Relaxed structures: Pm-3n Nb3Ge(100) on Pm-3m VRh3(100)

1 cell of Nb3Ge(100) on 2 of VRh3(100), with [001] along [011]; the film is strained by +3.8% and +3.8% in the plane and −2.4% along its normal. The learned potential PET-MAD placed the film on the substrate, for up to three pairs of terminations. DFT then relaxed up to 6 Å on each side of the interface, with the rest of the substrate held and the rest of the film rigid, and the same atoms of each slab alone.

The interface (5 Ge, 15 Nb, 24 Rh and 8 V atoms), relaxed in r2SCAN+rVV10:
52
Lattice="3.7693 3.7693 0 -3.7693 3.7693 0 0 0 40.32" pbc="T T F"
Rh 0.001 1.886 7.13
Rh -1.882 3.769 7.13
Rh 1.887 3.769 7.13
Rh 0.001 5.655 7.13
V -3.766 3.771 8.818
V 0.004 3.771 8.818
Rh 1.881 1.884 8.906
Rh 1.881 5.654 8.906
Rh -0.001 1.884 10.788
Rh -1.887 3.769 10.788
Rh 1.882 3.769 10.788
Rh -0.001 5.654 10.788
V 0 0 12.628
Rh -1.885 1.885 12.628
Rh 1.885 1.885 12.628
V 0 3.769 12.628
Rh 0 1.885 14.513
Rh -1.885 3.769 14.513
Rh 1.885 3.769 14.513
Rh 0 5.654 14.513
V -0.011 3.782 16.334
Rh -1.896 1.896 16.391
V -3.748 3.749 16.389
Rh -1.872 5.641 16.383
Rh 0.006 1.896 18.245
Rh 1.875 3.762 18.244
Rh -1.868 3.782 18.323
Rh -0.011 5.636 18.323
V -0.036 0.038 19.967
Rh -1.896 1.898 20.137
V 0.13 3.643 20.139
Rh 1.864 1.906 20.252
Nb -1.914 3.769 22.203
Ge 2.811 4.702 22.245
Nb -0.017 5.665 22.204
Nb 0.89 2.857 23.05
Nb 3.731 3.789 24.608
Nb 1.821 5.7 24.581
Ge -0.994 4.745 24.651
Nb 0.888 2.863 25.769
Nb -1.955 3.802 27.087
Ge 2.768 4.752 27.088
Nb -0.047 5.702 27.089
Nb 0.88 2.868 28.351
Ge -1.004 4.752 29.517
Nb 3.727 3.789 29.627
Nb 1.802 5.712 29.625
Nb 0.882 2.864 30.928
Nb -1.915 3.841 32.008
Nb -0.091 5.67 32.012
Ge 2.763 4.751 32.109
Nb 0.88 2.867 33.268

The strained slab of Pm-3n Nb3Ge(100) alone (5 Ge and 15 Nb atoms), relaxed in r2SCAN+rVV10:
20
Lattice="3.7693 3.7693 0 -3.7693 3.7693 0 0 0 25.6" pbc="T T F"
Nb -1.844 3.851 7.314
Ge 2.805 4.728 7.25
Nb -0.085 5.604 7.314
Nb 0.921 2.842 8.228
Nb 3.752 3.779 9.671
Ge -0.968 4.731 9.749
Nb 1.851 5.681 9.668
Nb 0.916 2.845 10.898
Nb -1.923 3.78 12.16
Ge 2.8 4.73 12.161
Nb -0.015 5.68 12.162
Nb 0.912 2.846 13.424
Ge -0.972 4.73 14.59
Nb 3.759 3.767 14.7
Nb 1.834 5.69 14.697
Nb 0.914 2.842 16.001
Nb -1.883 3.819 17.081
Nb -0.059 5.648 17.085
Ge 2.795 4.729 17.181
Nb 0.912 2.845 18.341

The interface (5 Ge, 15 Nb, 24 Rh and 8 V atoms), relaxed in r2SCAN+rVV10:
52
Lattice="3.7693 3.7693 0 -3.7693 3.7693 0 0 0 40.32" pbc="T T F"
Rh 1.877 1.884 7.096
Rh 1.877 5.654 7.096
V -3.762 3.767 7.301
V 0.008 3.767 7.301
Rh -0.002 1.882 8.988
Rh -1.887 3.768 8.988
Rh 1.883 3.768 8.988
Rh -0.002 5.651 8.988
Rh 1.883 1.884 10.888
Rh 1.883 5.653 10.888
V -3.768 3.769 10.963
V 0.001 3.769 10.963
Rh 0 1.885 12.768
Rh -1.885 3.769 12.768
Rh 1.885 3.769 12.768
Rh 0 5.654 12.768
V 0 0 14.652
Rh -1.885 1.885 14.652
Rh 1.885 1.885 14.652
V 0 3.769 14.652
Rh -0.002 1.88 16.535
Rh -1.889 3.767 16.535
Rh 1.879 3.767 16.489
Rh -0.003 5.648 16.489
Rh 1.92 1.92 18.412
V 0.018 3.785 18.372
Rh 1.832 5.6 18.386
V -0.026 7.511 18.524
Rh 0 1.884 20.171
Rh -1.884 3.768 20.171
Rh 1.841 3.818 20.371
Rh 0.049 5.609 20.37
Nb -0.014 7.521 22.233
Ge -0.955 2.812 22.301
Nb -1.905 5.632 22.252
Nb 0.927 4.695 23.023
Nb -0.005 1.848 24.631
Nb -1.915 3.758 24.632
Ge -0.951 6.578 24.686
Nb 0.931 4.692 25.786
Ge -0.954 2.807 27.118
Nb -1.908 5.627 27.116
Nb 0.001 7.527 27.119
Nb 0.928 4.693 28.38
Ge -0.957 6.577 29.547
Nb 0.005 1.844 29.657
Nb -1.92 3.768 29.654
Nb 0.93 4.689 30.958
Nb -1.867 5.666 32.038
Nb -0.043 7.494 32.042
Ge -0.959 2.807 32.138
Nb 0.927 4.692 33.298

The interface (5 Ge, 15 Nb, 24 Rh and 8 V atoms), relaxed in r2SCAN+rVV10:
52
Lattice="3.7693 3.7693 0 -3.7693 3.7693 0 0 0 40.32" pbc="T T F"
Rh 0.001 1.886 7.435
Rh -1.882 3.769 7.435
Rh 1.887 3.769 7.435
Rh 0.001 5.655 7.435
V -3.766 3.771 9.123
V 0.004 3.771 9.123
Rh 1.881 1.884 9.21
Rh 1.881 5.654 9.21
Rh -0.001 1.884 11.093
Rh -1.887 3.769 11.092
Rh 1.882 3.769 11.092
Rh -0.001 5.654 11.093
V 0 0 12.933
Rh -1.885 1.885 12.933
Rh 1.885 1.885 12.933
V 0 3.769 12.933
Rh 0 1.885 14.817
Rh -1.885 3.769 14.817
Rh 1.885 3.769 14.817
Rh 0 5.654 14.817
V 3.732 3.752 16.646
Rh 1.889 1.912 16.682
V 0.024 3.772 16.681
Rh 1.886 5.628 16.703
Rh -1.916 3.802 18.499
Rh 0.017 1.842 18.568
Rh -0.012 5.68 18.593
Rh 1.888 3.744 18.657
V -0.165 3.699 20.199
Rh -1.821 2 20.424
V -3.683 3.729 20.482
Rh -1.908 5.592 20.66
Nb 1.249 4.139 22.02
Nb 0.147 1.505 22.919
Nb -1.693 3.462 22.894
Ge -0.624 6.171 23.003
Nb 1.089 4.403 24.366
Ge -0.785 2.484 25.484
Nb -1.741 5.309 25.48
Nb 0.174 7.212 25.541
Nb 1.094 4.367 26.818
Nb 0.151 1.531 28.024
Nb -1.754 3.438 28.023
Ge -0.799 6.254 28.022
Nb 1.084 4.366 29.304
Ge -0.803 2.482 30.436
Nb -1.75 5.304 30.534
Nb 0.151 7.206 30.537
Nb 1.078 4.37 31.953
Nb -1.701 3.371 32.849
Nb 0.085 1.577 32.851
Ge -0.803 6.256 32.924

The strained slab of Pm-3n Nb3Ge(100) alone (5 Ge and 15 Nb atoms), relaxed in r2SCAN+rVV10:
20
Lattice="3.7693 3.7693 0 -3.7693 3.7693 0 0 0 25.6" pbc="T T F"
Nb 1.215 4.283 7.29
Ge -0.67 6.167 8.391
Nb 0.254 1.473 8.53
Nb -1.593 3.324 8.53
Nb 1.215 4.283 9.634
Nb -1.633 5.205 10.912
Nb 0.292 7.13 10.913
Ge -0.67 2.398 10.983
Nb 1.214 4.282 12.219
Nb 0.281 1.445 13.434
Nb -1.623 3.352 13.434
Ge -0.668 6.168 13.433
Nb 1.215 4.28 14.714
Ge -0.672 2.396 15.847
Nb -1.62 5.218 15.944
Nb 0.282 7.12 15.948
Nb 1.208 4.284 17.364
Nb 0.215 1.491 18.262
Nb -1.571 3.285 18.26
Ge -0.672 6.17 18.335
